Relaxed structures: amorphous Al0.9B0.1O0.91N0.39 on GaN

The learned potential PET-MAD made the insulator by melting and quenching. DFT then relaxed each cell, the stacks only partly.

A periodic stack with two interfaces, and hydrogen caps where the channel is cut (Al54B6Ga120H18N146O60), relaxed in r2SCAN:
404
Lattice="9.5674 5.5237 0 -9.5674 5.5237 0 0 0 46.9334" pbc="T T T"
Ga 3.21 5.529 0.03
Ga 6.396 5.544 0.049
Ga -1.578 8.36 0.048
Ga 4.791 2.845 0.05
Ga -6.407 5.578 0.074
Ga -3.169 5.561 0.242
N -3.162 1.949 0.532
N -1.55 4.623 0.517
N 0.022 1.888 0.572
N -4.778 4.627 0.593
N 1.626 4.591 0.646
N -3.18 7.405 0.631
N 3.186 7.382 0.626
N 3.224 1.874 0.682
N -7.972 4.649 0.679
N 4.777 4.646 0.732
N 8.014 4.644 0.719
N -0.015 7.401 0.697
Ga 0.003 1.844 2.545
Ga -3.182 1.863 2.532
Ga 3.188 1.851 2.606
Ga -4.798 4.595 2.602
Ga -1.569 4.589 2.571
Ga 1.605 4.596 2.582
Ga 4.779 4.613 2.628
Ga 7.984 4.612 2.616
Ga -3.187 7.389 2.621
Ga 0.001 7.373 2.605
Ga 3.185 7.365 2.575
Ga 1.582 10.13 2.597
N 0 0 3.237
N -4.784 2.762 3.237
N -1.595 2.762 3.237
N 1.595 2.762 3.237
N 4.784 2.762 3.237
N -6.378 5.524 3.237
N -3.189 5.524 3.237
N 0 5.524 3.237
N 3.189 5.524 3.237
N 6.378 5.524 3.237
N -1.595 8.286 3.237
N 1.595 8.286 3.237
Ga 0 0 5.194
Ga -4.784 2.762 5.194
Ga -1.595 2.762 5.194
Ga 1.595 2.762 5.194
Ga 4.784 2.762 5.194
Ga -6.378 5.524 5.194
Ga -3.189 5.524 5.194
Ga 0 5.524 5.194
Ga 3.189 5.524 5.194
Ga 6.378 5.524 5.194
Ga -1.595 8.286 5.194
Ga 1.595 8.286 5.194
N -3.189 1.841 5.834
N 0 1.841 5.834
N 3.189 1.841 5.834
N -7.973 4.603 5.834
N -4.784 4.603 5.834
N -1.595 4.603 5.834
N 1.595 4.603 5.834
N 4.784 4.603 5.834
N 7.973 4.603 5.834
N -3.189 7.365 5.834
N 0 7.365 5.834
N 3.189 7.365 5.834
Ga -3.189 1.841 7.792
Ga 0 1.841 7.792
Ga 3.189 1.841 7.792
Ga -7.973 4.603 7.792
Ga -4.784 4.603 7.792
Ga -1.595 4.603 7.792
Ga 1.595 4.603 7.792
Ga 4.784 4.603 7.792
Ga 7.973 4.603 7.792
Ga -3.189 7.365 7.792
Ga 0 7.365 7.792
Ga 3.189 7.365 7.792
N 0 0 8.432
N -4.784 2.762 8.432
N -1.595 2.762 8.432
N 1.595 2.762 8.432
N 4.784 2.762 8.432
N -6.378 5.524 8.432
N -3.189 5.524 8.432
N 0 5.524 8.432
N 3.189 5.524 8.432
N 6.378 5.524 8.432
N -1.595 8.286 8.432
N 1.595 8.286 8.432
Ga 0 0 10.389
Ga -4.784 2.762 10.389
Ga -1.595 2.762 10.389
Ga 1.595 2.762 10.389
Ga 4.784 2.762 10.389
Ga -6.378 5.524 10.389
Ga -3.189 5.524 10.389
Ga 0 5.524 10.389
Ga 3.189 5.524 10.389
Ga 6.378 5.524 10.389
Ga -1.595 8.286 10.389
Ga 1.595 8.286 10.389
N -3.189 1.841 11.029
N 0 1.841 11.029
N 3.189 1.841 11.029
N -7.973 4.603 11.029
N -4.784 4.603 11.029
N -1.595 4.603 11.029
N 1.595 4.603 11.029
N 4.784 4.603 11.029
N 7.973 4.603 11.029
N -3.189 7.365 11.029
N 0 7.365 11.029
N 3.189 7.365 11.029
H -3.189 1.841 12.049
H 0 1.841 12.049
H 3.189 1.841 12.049
H -7.973 4.603 12.049
H -1.595 4.603 12.049
H 4.784 4.603 12.049
H -3.189 7.365 12.049
H 0 7.365 12.049
H 3.189 7.365 12.049
H -3.189 1.841 16.009
H 0 1.841 16.009
H 3.189 1.841 16.009
H -7.973 4.603 16.009
H -1.595 4.603 16.009
H 4.784 4.603 16.009
H -3.189 7.365 16.009
H 0 7.365 16.009
H 3.189 7.365 16.009
N -3.189 1.841 17.029
N 0 1.841 17.029
N 3.189 1.841 17.029
N -7.973 4.603 17.029
N -4.784 4.603 17.029
N -1.595 4.603 17.029
N 1.595 4.603 17.029
N 4.784 4.603 17.029
N 7.973 4.603 17.029
N -3.189 7.365 17.029
N 0 7.365 17.029
N 3.189 7.365 17.029
Ga 0 0 17.669
Ga -4.784 2.762 17.669
Ga -1.595 2.762 17.669
Ga 1.595 2.762 17.669
Ga 4.784 2.762 17.669
Ga -6.378 5.524 17.669
Ga -3.189 5.524 17.669
Ga 0 5.524 17.669
Ga 3.189 5.524 17.669
Ga 6.378 5.524 17.669
Ga -1.595 8.286 17.669
Ga 1.595 8.286 17.669
N 0 0 19.626
N -4.784 2.762 19.626
N -1.595 2.762 19.626
N 1.595 2.762 19.626
N 4.784 2.762 19.626
N -6.378 5.524 19.626
N -3.189 5.524 19.626
N 0 5.524 19.626
N 3.189 5.524 19.626
N 6.378 5.524 19.626
N -1.595 8.286 19.626
N 1.595 8.286 19.626
Ga -3.189 1.841 20.266
Ga 0 1.841 20.266
Ga 3.189 1.841 20.266
Ga -7.973 4.603 20.266
Ga -4.784 4.603 20.266
Ga -1.595 4.603 20.266
Ga 1.595 4.603 20.266
Ga 4.784 4.603 20.266
Ga 7.973 4.603 20.266
Ga -3.189 7.365 20.266
Ga 0 7.365 20.266
Ga 3.189 7.365 20.266
N -3.189 1.841 22.223
N 0 1.841 22.223
N 3.189 1.841 22.223
N -7.973 4.603 22.223
N -4.784 4.603 22.223
N -1.595 4.603 22.223
N 1.595 4.603 22.223
N 4.784 4.603 22.223
N 7.973 4.603 22.223
N -3.189 7.365 22.223
N 0 7.365 22.223
N 3.189 7.365 22.223
Ga 0 0 22.863
Ga -4.784 2.762 22.863
Ga -1.595 2.762 22.863
Ga 1.595 2.762 22.863
Ga 4.784 2.762 22.863
Ga -6.378 5.524 22.863
Ga -3.189 5.524 22.863
Ga 0 5.524 22.863
Ga 3.189 5.524 22.863
Ga 6.378 5.524 22.863
Ga -1.595 8.286 22.863
Ga 1.595 8.286 22.863
N 0 0 24.82
N -4.784 2.762 24.82
N -1.595 2.762 24.82
N 1.595 2.762 24.82
N 4.784 2.762 24.82
N -6.378 5.524 24.82
N -3.189 5.524 24.82
N 0 5.524 24.82
N 3.189 5.524 24.82
N 6.378 5.524 24.82
N -1.595 8.286 24.82
N 1.595 8.286 24.82
Ga -3.17 1.835 25.391
Ga -7.978 4.617 25.447
Ga 3.195 7.353 25.43
Ga 0.004 1.858 25.512
Ga 3.18 1.853 25.503
Ga -4.784 4.61 25.48
Ga -1.594 4.592 25.478
Ga 1.58 4.584 25.462
Ga 4.792 4.592 25.494
Ga 7.959 4.609 25.473
Ga -0.021 7.34 25.474
Ga -3.196 7.365 25.48
N 6.393 7.333 27.264
N 1.564 4.537 27.365
N -1.623 4.556 27.381
N 4.761 4.561 27.446
N 7.914 4.6 27.404
N -6.406 7.334 27.45
N -3.199 7.339 27.42
N 1.573 10.098 27.417
N 0.006 1.847 27.466
N -4.811 4.559 27.516
N -0.021 7.301 27.475
N 3.187 7.339 27.469
Ga 1.555 8.257 27.832
Ga 4.864 8.194 27.897
Ga 3.113 5.429 27.986
Ga -3.161 5.488 28.039
Ga -1.614 8.303 28.046
Ga -1.641 2.708 28.11
Ga -6.423 5.51 28.093
Ga 9.492 5.526 28.059
Ga 6.341 5.559 28.105
Ga -4.803 8.243 28.127
Ga 1.576 2.759 28.209
Ga -0.018 5.378 28.188
O 2.839 5.384 29.814
N 5.925 6.162 29.808
O -0.115 10.933 29.824
N -2.159 2.702 29.896
N -0.012 4.793 29.924
O -2.901 5.515 29.901
O -1.734 8.29 29.885
O -6.729 5.604 29.961
N -4.698 7.88 29.997
O 2.008 2.801 30.083
B -2.927 1.695 30.527
Al -1.638 4.312 30.545
Al 4.369 5.783 30.609
Al -2.877 7.122 30.624
Al -8.307 5.039 30.74
Al -6.35 7.195 30.786
O 1.057 8.679 30.809
Al 1.522 4.497 30.86
B 5.084 3.253 31.147
O 3.873 7.372 31.175
Al -0.743 8.44 31.418
O 4.517 4.371 31.585
Al 2.19 7.621 31.703
O -1.438 6.792 31.837
O 6.41 7.304 31.979
O -3.567 8.105 31.971
O 1.472 6.079 32.091
O -1.915 4.198 32.282
N -8.138 5.814 32.352
O 1.429 3.729 32.633
O -6.036 7.434 32.556
Al 4.732 7.718 32.748
N -1.057 9.472 32.817
O -0.484 1.809 33.187
Al 1.401 2.026 33.166
Al -1.853 5.719 33.152
N 2.83 8.465 33.175
Al -2.074 2.708 33.266
Al 9.224 5.521 33.415
Al -4.48 7.644 33.425
Al -7.337 4.595 33.473
Al 1.074 5.203 33.585
O -3.925 3.313 33.783
O 4.228 6.321 33.836
N -3.394 6.221 34.078
O 5.652 3.595 34.336
O -0.582 5.093 34.261
Al -2.077 9.379 34.328
O -6.123 5.296 34.591
Al 2.9 7.309 34.557
Al -4.443 4.731 34.712
O 7.762 5.586 34.692
O 0.896 10.365 34.663
Al 4.634 4.951 34.942
O 1.627 6.178 34.989
O 1.734 1.937 35.052
O -1.827 2.853 35.286
O 3.202 4.187 35.498
Al -7.568 5.798 35.629
Al -2.82 6.876 35.732
O -1.714 8.277 35.711
Al -0.972 4.355 35.924
Al 7.202 6.739 35.871
O 3.278 8.05 36.075
Al 2.168 3.123 36.333
N 5.412 6.024 36.254
O -4.096 4.629 36.425
O -1.56 5.922 36.611
O -4.234 6.983 36.721
Al 1.548 5.828 36.828
N 0.619 4.097 36.943
B -4.356 5.72 37.24
Al 2.096 8.933 37.203
N -7.571 5.22 37.288
Al -0.935 7.591 37.305
B 6.09 5.467 37.431
Al 4.187 7.063 37.359
N 0.884 7.503 37.555
N 7.331 6.214 37.681
O 2.896 2.545 37.904
N 2.958 5.77 38.083
B -2.529 1.978 38.219
O 5.492 4.462 38.183
O -3.909 2.331 38.319
O -1.62 2.986 38.383
Al -6.67 6.225 38.463
O 3.268 8.371 38.473
Al 0.069 3.265 38.582
N -4.835 5.512 38.577
O -1.914 8.087 38.596
Al 3.7 4.106 38.765
Al -4.807 3.69 39.056
Al 1.947 7.143 39.168
Al -3.024 9.074 39.416
O -4.656 8.274 39.983
N 0.853 2.955 40.143
Al -4.772 6.423 40.219
N -6.758 5.967 40.331
O 1.007 6.132 40.433
O 3.148 4.424 40.49
O 6.888 4.8 40.489
O 1.818 8.472 40.542
N -4.929 3.684 40.824
Al 1.416 4.491 40.958
Al 1.738 1.663 41.155
Al -6.646 4.237 41.17
O -3.492 6.366 41.32
Al 4.254 3.534 41.585
Al 1.057 7.406 41.696
B -4.058 3.088 41.776
O 6.11 7.412 41.756
Al 6.413 5.669 41.88
N 3.165 2.303 42.533
O 0.644 1.533 42.677
N 5.104 4.643 42.671
O -0.158 7.951 42.738
Al -3.195 5.664 42.803
O -3.817 3.947 42.936
N 0.997 4.393 42.851
O 2.342 6.824 42.924
N -6.823 4.194 43.042
O 7.852 5.631 42.981
Al 1.647 2.808 43.39
O -1.708 5.678 43.596
Al -0.703 1.293 43.782
Al -5.214 4.523 43.959
Al -0.526 4.544 43.994
Al 1.925 5.5 44.023
Al 2.809 8.099 44.016
O -4.414 6.093 44.064
Al -5.781 7.249 44.243
Al 7.843 4.586 44.447
Al -8.052 4.73 44.397
Al 4.925 4.655 44.422
Al -0.178 7.472 44.384
O -1.014 2.889 44.731
N 9.483 5.495 44.973
O 4.268 8.566 45.022
O 2.011 2.625 45.068
O 3.362 5.455 45.075
O -6.587 5.668 45.139
N 0.405 5.776 45.077
O -1.508 8.419 45.113
N 1.371 8.477 45.085
O 4.652 2.981 45.157
N 6.391 5.307 45.213
Ga -1.519 2.778 46.721
Ga 4.741 8.294 46.83
Ga -0.001 0.026 46.877
Ga 1.656 2.768 46.874
Ga 0.105 5.603 46.903
Ga 1.567 8.327 46.928

A periodic stack with two interfaces, and hydrogen caps where the channel is cut (Al54B6Ga120H18N146O60), relaxed in r2SCAN:
404
Lattice="9.5674 5.5237 0 -9.5674 5.5237 0 0 0 47.9115" pbc="T T T"
Ga -4.697 2.789 0.01
Ga -1.431 2.823 0.024
Ga 4.822 2.797 0.008
Ga -6.401 5.517 0.034
Ga -0.011 5.582 0.027
Ga 1.601 8.303 0.018
Ga -3.202 5.569 0.119
Ga -1.556 8.328 0.113
N 3.14 1.898 0.483
N 3.239 7.349 0.52
N -3.086 1.898 0.607
N 1.606 4.642 0.581
N 4.83 4.64 0.631
N -7.96 4.599 0.685
N -4.789 4.622 0.68
N 7.977 4.637 0.654
N -1.598 4.652 0.654
N -3.176 7.401 0.711
N 0.033 7.388 0.708
N 0.007 1.8 0.77
Ga 3.175 1.853 2.542
Ga 3.194 7.359 2.544
Ga -3.168 1.844 2.57
Ga 0.002 1.83 2.65
Ga -4.788 4.603 2.614
Ga -1.594 4.606 2.606
Ga 1.602 4.607 2.566
Ga 4.794 4.614 2.57
Ga 7.972 4.616 2.585
Ga -3.187 7.374 2.629
Ga 0.006 7.369 2.625
Ga 1.588 10.128 2.601
N 0 0 3.237
N -4.784 2.762 3.237
N -1.595 2.762 3.237
N 1.595 2.762 3.237
N 4.784 2.762 3.237
N -6.378 5.524 3.237
N -3.189 5.524 3.237
N 0 5.524 3.237
N 3.189 5.524 3.237
N 6.378 5.524 3.237
N -1.595 8.286 3.237
N 1.595 8.286 3.237
Ga 0 0 5.194
Ga -4.784 2.762 5.194
Ga -1.595 2.762 5.194
Ga 1.595 2.762 5.194
Ga 4.784 2.762 5.194
Ga -6.378 5.524 5.194
Ga -3.189 5.524 5.194
Ga 0 5.524 5.194
Ga 3.189 5.524 5.194
Ga 6.378 5.524 5.194
Ga -1.595 8.286 5.194
Ga 1.595 8.286 5.194
N -3.189 1.841 5.835
N 0 1.841 5.835
N 3.189 1.841 5.835
N -7.973 4.603 5.835
N -4.784 4.603 5.835
N -1.595 4.603 5.835
N 1.595 4.603 5.835
N 4.784 4.603 5.835
N 7.973 4.603 5.835
N -3.189 7.365 5.835
N 0 7.365 5.835
N 3.189 7.365 5.835
Ga -3.189 1.841 7.792
Ga 0 1.841 7.792
Ga 3.189 1.841 7.792
Ga -7.973 4.603 7.792
Ga -4.784 4.603 7.792
Ga -1.595 4.603 7.792
Ga 1.595 4.603 7.792
Ga 4.784 4.603 7.792
Ga 7.973 4.603 7.792
Ga -3.189 7.365 7.792
Ga 0 7.365 7.792
Ga 3.189 7.365 7.792
N 0 0 8.432
N -4.784 2.762 8.432
N -1.595 2.762 8.432
N 1.595 2.762 8.432
N 4.784 2.762 8.432
N -6.378 5.524 8.432
N -3.189 5.524 8.432
N 0 5.524 8.432
N 3.189 5.524 8.432
N 6.378 5.524 8.432
N -1.595 8.286 8.432
N 1.595 8.286 8.432
Ga 0 0 10.389
Ga -4.784 2.762 10.389
Ga -1.595 2.762 10.389
Ga 1.595 2.762 10.389
Ga 4.784 2.762 10.389
Ga -6.378 5.524 10.389
Ga -3.189 5.524 10.389
Ga 0 5.524 10.389
Ga 3.189 5.524 10.389
Ga 6.378 5.524 10.389
Ga -1.595 8.286 10.389
Ga 1.595 8.286 10.389
N -3.189 1.841 11.029
N 0 1.841 11.029
N 3.189 1.841 11.029
N -7.973 4.603 11.029
N -4.784 4.603 11.029
N -1.595 4.603 11.029
N 1.595 4.603 11.029
N 4.784 4.603 11.029
N 7.973 4.603 11.029
N -3.189 7.365 11.029
N 0 7.365 11.029
N 3.189 7.365 11.029
H -3.189 1.841 12.049
H 0 1.841 12.049
H 3.189 1.841 12.049
H -7.973 4.603 12.049
H -1.595 4.603 12.049
H 4.784 4.603 12.049
H -3.189 7.365 12.049
H 0 7.365 12.049
H 3.189 7.365 12.049
H -3.189 1.841 16.009
H 0 1.841 16.009
H 3.189 1.841 16.009
H -7.973 4.603 16.009
H -1.595 4.603 16.009
H 4.784 4.603 16.009
H -3.189 7.365 16.009
H 0 7.365 16.009
H 3.189 7.365 16.009
N -3.189 1.841 17.029
N 0 1.841 17.029
N 3.189 1.841 17.029
N -7.973 4.603 17.029
N -4.784 4.603 17.029
N -1.595 4.603 17.029
N 1.595 4.603 17.029
N 4.784 4.603 17.029
N 7.973 4.603 17.029
N -3.189 7.365 17.029
N 0 7.365 17.029
N 3.189 7.365 17.029
Ga 0 0 17.669
Ga -4.784 2.762 17.669
Ga -1.595 2.762 17.669
Ga 1.595 2.762 17.669
Ga 4.784 2.762 17.669
Ga -6.378 5.524 17.669
Ga -3.189 5.524 17.669
Ga 0 5.524 17.669
Ga 3.189 5.524 17.669
Ga 6.378 5.524 17.669
Ga -1.595 8.286 17.669
Ga 1.595 8.286 17.669
N 0 0 19.626
N -4.784 2.762 19.626
N -1.595 2.762 19.626
N 1.595 2.762 19.626
N 4.784 2.762 19.626
N -6.378 5.524 19.626
N -3.189 5.524 19.626
N 0 5.524 19.626
N 3.189 5.524 19.626
N 6.378 5.524 19.626
N -1.595 8.286 19.626
N 1.595 8.286 19.626
Ga -3.189 1.841 20.266
Ga 0 1.841 20.266
Ga 3.189 1.841 20.266
Ga -7.973 4.603 20.266
Ga -4.784 4.603 20.266
Ga -1.595 4.603 20.266
Ga 1.595 4.603 20.266
Ga 4.784 4.603 20.266
Ga 7.973 4.603 20.266
Ga -3.189 7.365 20.266
Ga 0 7.365 20.266
Ga 3.189 7.365 20.266
N -3.189 1.841 22.223
N 0 1.841 22.223
N 3.189 1.841 22.223
N -7.973 4.603 22.223
N -4.784 4.603 22.223
N -1.595 4.603 22.223
N 1.595 4.603 22.223
N 4.784 4.603 22.223
N 7.973 4.603 22.223
N -3.189 7.365 22.223
N 0 7.365 22.223
N 3.189 7.365 22.223
Ga 0 0 22.863
Ga -4.784 2.762 22.863
Ga -1.595 2.762 22.863
Ga 1.595 2.762 22.863
Ga 4.784 2.762 22.863
Ga -6.378 5.524 22.863
Ga -3.189 5.524 22.863
Ga 0 5.524 22.863
Ga 3.189 5.524 22.863
Ga 6.378 5.524 22.863
Ga -1.595 8.286 22.863
Ga 1.595 8.286 22.863
N 0 0 24.82
N -4.784 2.762 24.82
N -1.595 2.762 24.82
N 1.595 2.762 24.82
N 4.784 2.762 24.82
N -6.378 5.524 24.82
N -3.189 5.524 24.82
N 0 5.524 24.82
N 3.189 5.524 24.82
N 6.378 5.524 24.82
N -1.595 8.286 24.82
N 1.595 8.286 24.82
Ga 7.959 4.599 25.441
Ga 1.593 10.117 25.445
Ga 3.189 1.843 25.45
Ga -0.008 1.851 25.466
Ga -4.783 4.596 25.488
Ga -1.59 4.602 25.46
Ga 1.594 4.608 25.473
Ga 4.779 4.607 25.468
Ga -3.191 7.366 25.451
Ga 0.003 7.361 25.473
Ga 3.182 7.357 25.485
Ga 6.376 7.359 25.468
N -0.029 1.842 27.426
N -1.603 4.603 27.375
N 1.583 4.593 27.425
N 4.753 4.589 27.409
N -6.393 7.347 27.39
N -0.009 7.348 27.429
N 3.149 7.325 27.445
N 6.344 7.319 27.39
N -3.2 7.36 27.393
N -1.638 10.093 27.383
N 1.572 10.099 27.379
N -4.803 4.574 27.506
Ga 9.526 5.511 27.932
Ga 1.575 2.744 28.018
Ga -6.43 5.513 28.006
Ga -3.173 5.516 28.029
Ga -4.8 8.274 28.048
Ga -1.598 8.259 27.994
Ga -1.652 2.764 28.113
Ga -0.028 5.495 28.096
Ga 3.179 5.481 28.098
Ga 6.345 5.492 28.077
Ga 4.767 8.213 28.078
Ga 1.572 8.27 28.111
O -0.136 10.738 29.758
N -2.024 2.93 29.901
O 1.809 2.853 29.882
O -6.829 5.703 29.857
O -2.89 5.822 29.867
O 4.633 7.776 29.91
O 3.201 5.199 30.037
N 6.358 5.402 30.013
N 0.001 5.459 30.015
N -4.786 8.213 29.953
O -1.578 8.259 29.995
N 1.543 8.362 30.043
Al 1.391 10.211 30.548
Al 3.136 1.816 30.564
Al -1.739 4.568 30.608
Al 7.98 4.618 30.612
Al 6.34 7.259 30.595
Al -3.222 7.412 30.626
Al 1.538 4.465 30.657
Al 4.804 4.488 30.716
Al 0.064 7.243 30.786
Al 3.158 7.826 30.945
O -2.54 4.656 32.245
O -6.268 7.314 32.232
O 1.123 10.384 32.195
O 1.348 4.41 32.333
O 6.236 7.385 32.284
O -5.566 3.275 32.373
O -0.462 6.653 32.412
N 2.347 7.079 32.4
N -3.201 7.581 32.438
N -1.317 10.05 32.361
O 5.068 4.227 32.464
Al -3.733 3.409 32.861
Al -4.974 8.036 33.033
B -0.036 10.475 32.957
Al 1.123 5.906 33.136
Al -2.136 6.228 33.107
B 3.184 7.916 33.158
Al -2.754 9.364 33.196
O 0.073 10.919 34.216
O 3.277 7.873 34.529
O -3.837 3.534 34.614
O -5.113 8.009 34.822
N -2.388 6.121 34.854
O 1.066 6.097 34.872
N -2.81 9.146 35.083
O -0.111 8.385 35.289
Al 1.658 7.855 35.441
Al 4.859 7.731 35.486
B -3.98 8.479 35.601
Al -3.395 4.924 35.719
Al -1.623 7.529 35.686
Al 0.096 10.136 35.742
O 1.965 9.624 35.929
N 4.982 6.06 36.13
Al 6.509 5.147 36.384
O -5.106 5.56 36.406
O 8.188 5.76 36.394
Al -5.639 7.28 36.498
Al 0.705 5.73 36.591
O -2.533 4.025 37.003
O 0.658 3.987 37.029
Al -6.259 4.34 37.045
N -4.098 8.124 36.953
O -0.879 6.549 37.097
N 4.423 8.443 37.15
N 1.895 7.049 37.159
B 1.221 2.734 37.449
Al 3.771 6.657 37.513
N 2.537 2.227 37.588
O 0.18 9.885 37.596
O 0.084 2.004 37.888
Al -1.117 3.431 37.965
Al 8.929 5.869 37.998
Al 1.201 8.495 38.128
Al -3.73 3.288 38.187
O 6.525 4.766 38.22
Al -3.729 8.71 38.601
O -7.061 4.142 38.678
Al -1.208 6.51 38.852
N -2.449 2.23 38.997
O 3.908 6.077 39.106
N -0.948 4.699 39.345
O -2.866 7.226 39.257
O -0.061 7.913 39.283
Al 3.017 2.413 39.457
O -3.758 4.476 39.52
Al 6.776 6.014 39.586
O 4.476 3.406 39.733
O 8.49 5.42 39.661
O -5.794 6.318 40.114
O 1.795 3.38 40.209
Al -3.908 6.069 40.215
Al -0.422 9.4 40.237
Al -2.301 3.587 40.366
Al -6.786 4.694 40.365
Al 4.235 5.126 40.494
Al 0.318 4.172 40.605
O 5.901 5.444 40.939
O 1.066 10.101 41.011
O -5.903 3.63 41.326
O -0.757 3.044 41.465
O -2.654 5.923 41.55
O 0.278 5.644 41.665
N -1.051 8.648 41.765
O -3.154 3.19 41.92
N 3.239 5.687 42.079
Al -0.914 6.903 42.338
Al -4.815 3.423 42.594
Al 0.333 9.715 42.661
B 4.069 6.428 42.822
Al -1.72 2.94 42.904
Al 1.562 5.787 42.864
Al -2.365 9.048 43.05
Al -2.926 5.545 43.272
O 0.539 7.116 43.636
N 4.686 7.307 43.606
O 5.676 4.036 43.672
N -4.467 4.802 43.721
O 1.62 9.92 43.741
O -1.135 10.232 43.696
N -2.224 7.204 43.799
O -1.459 4.438 43.883
N 1.472 4.489 44.24
O -1.974 1.83 44.257
Al 5.896 7.282 44.969
Al -0.163 4.385 45.114
B 2.477 4.693 45.081
Al 8.204 5.802 45.054
Al 5.203 4.439 45.258
Al -0.013 7.472 45.297
Al -4.747 4.687 45.436
Al 1.546 10.15 45.413
Al -2.938 7.357 45.461
N 3.484 4.957 45.918
N 6.428 5.722 45.914
N 0.157 0.132 46.044
O -4.261 3.047 46.101
O -6.374 5.043 46.128
O -0.108 5.872 46.092
O -4.228 8.398 46.12
O 1.28 8.438 46.094
O -3.49 5.79 46.191
O -1.486 8.117 46.182
O -0.141 3.241 46.496
Ga 3.245 5.473 47.78
Ga 6.434 5.576 47.824
Ga 0.017 0.014 47.871
Ga 1.397 2.809 47.871
